Relaxed structures from a DFT study of a free-standing (001) film of 6 cation layers cut from polar orthorhombic (Pca21) HfO2; polar axis c, with 2 H2O taken up on each face and 1 × (H⁺ taken off on the positive face and H⁺ added on the negative face) per 26 Å² cell

They can include metastable forms, forms that only their symmetry keeps from distorting, and reference structures, such as a clean host or a free molecule. Many lattices were held, and may come from another functional. Learned potentials proposed many of the starting structures, and made any amorphous part.

A film (8 H, 12 Hf and 28 O atoms), relaxed in r2SCAN+rVV10:
48
Lattice="5.0147 0 0 0 5.2247 0 0 0 31.3" pbc="T T F"
H 2.382 1.243 7.023
O 2.139 1.416 7.937
O 2.848 4.007 7.957
H 3.576 4.672 7.975
H 1.006 2.578 8.169
O 0.419 3.237 8.62
O 4.611 0.661 8.754
Hf 3.631 2.379 9.215
Hf 1.344 5.033 9.201
O 2.254 1.248 10.429
O 2.706 3.842 10.474
O 4.58 1.973 11.143
O 0.392 4.555 11.103
Hf 3.668 0.166 11.707
Hf 1.327 2.785 11.739
O 2.287 1.356 12.972
O 2.722 3.978 12.987
O 4.627 0.655 13.587
O 0.39 3.272 13.609
Hf 3.668 2.426 14.224
Hf 1.344 5.045 14.234
O 2.297 1.231 15.501
O 2.725 3.841 15.503
O 4.641 1.929 16.086
O 0.382 4.545 16.099
Hf 3.672 0.168 16.744
Hf 1.347 2.78 16.742
O 2.302 1.381 18.035
O 2.715 3.994 18.032
O 4.647 0.683 18.584
O 0.371 3.289 18.581
Hf 3.689 2.438 19.266
Hf 1.327 5.05 19.264
O 2.266 1.232 20.585
O 2.726 3.834 20.559
O 0.283 4.463 21.033
O 4.672 1.872 21.078
Hf 3.658 0.18 21.79
Hf 1.341 2.814 21.751
O 2.26 4.36 22.997
O 2.699 1.766 23.063
H 1.541 4.928 23.343
H 4.159 2.582 23.408
O 4.899 0.194 23.537
O 0.057 2.927 23.589
H 4.955 3.915 23.792
H 2.334 1.613 23.938
H 4.63 0.741 24.277

A film (8 H, 12 Hf and 28 O atoms), relaxed in r2SCAN+rVV10:
48
Lattice="5.0147 0 0 0 5.2247 0 0 0 30.9" pbc="T T F"
H 2.382 1.244 7.014
O 2.138 1.417 7.928
O 2.847 4.007 7.946
H 3.575 4.672 7.963
H 1.006 2.579 8.159
O 0.417 3.239 8.608
O 4.61 0.662 8.746
Hf 3.63 2.38 9.205
Hf 1.344 5.034 9.191
O 2.253 1.25 10.419
O 2.705 3.843 10.463
O 4.578 1.975 11.134
O 0.392 4.557 11.094
Hf 3.667 0.167 11.696
Hf 1.326 2.786 11.729
O 2.285 1.356 12.96
O 2.721 3.978 12.975
O 4.625 0.656 13.579
O 0.389 3.272 13.601
Hf 3.665 2.427 14.214
Hf 1.342 5.046 14.223
O 2.295 1.234 15.483
O 2.723 3.843 15.489
O 4.635 1.932 16.085
O 0.382 4.548 16.093
Hf 3.668 0.167 16.733
Hf 1.345 2.781 16.732
O 2.296 1.372 18.006
O 2.716 3.986 18.011
O 4.636 0.671 18.592
O 0.377 3.287 18.591
Hf 3.68 2.435 19.249
Hf 1.333 5.046 19.253
O 2.289 1.244 20.521
O 2.745 3.863 20.532
O 4.676 1.889 21.078
O 0.371 4.512 21.114
Hf 3.653 0.18 21.725
Hf 1.36 2.785 21.776
O 2.361 1.34 22.99
O 2.807 3.935 23.02
H 4.421 3.185 23.474
O 0.348 2.97 23.609
O 4.71 0.469 23.698
H 0.116 1.388 23.789
H 0.34 4.98 23.845
H 2.619 1.595 23.877
H 2.52 4.234 23.886

A film (8 H, 12 Hf and 28 O atoms), relaxed in r2SCAN+rVV10:
48
Lattice="5.0147 0 0 0 5.2247 0 0 0 30.9" pbc="T T F"
H 2.389 1.246 7.012
O 2.145 1.42 7.924
O 2.852 4.01 7.943
H 3.58 4.674 7.958
H 1.01 2.582 8.153
O 0.422 3.243 8.602
O 4.617 0.666 8.738
Hf 3.636 2.383 9.201
Hf 1.349 5.036 9.187
O 2.259 1.252 10.416
O 2.71 3.845 10.46
O 4.585 1.977 11.129
O 0.396 4.559 11.089
Hf 3.673 0.17 11.693
Hf 1.331 2.789 11.725
O 2.292 1.36 12.957
O 2.727 3.982 12.972
O 4.631 0.66 13.577
O 0.395 3.276 13.597
Hf 3.672 2.432 14.211
Hf 1.349 5.05 14.221
O 2.301 1.239 15.482
O 2.73 3.848 15.487
O 4.642 1.939 16.083
O 0.389 4.553 16.089
Hf 3.676 0.173 16.73
Hf 1.353 2.787 16.73
O 2.304 1.378 18.006
O 2.723 3.995 18.009
O 4.648 0.678 18.585
O 0.387 3.296 18.589
Hf 3.69 2.442 19.244
Hf 1.343 5.055 19.254
O 2.288 1.257 20.528
O 2.747 3.862 20.531
O 4.677 1.905 21.063
O 0.369 4.509 21.111
Hf 1.379 2.788 21.732
Hf 3.678 0.2 21.767
O 2.298 1.357 23.011
O 2.698 3.963 23.022
H 0.619 0.288 23.498
O 4.693 0.494 23.585
H 4.468 3.481 23.635
H 4.944 1.942 23.747
O 0.255 2.928 23.657
H 2.6 1.648 23.874
H 2.401 4.252 23.888
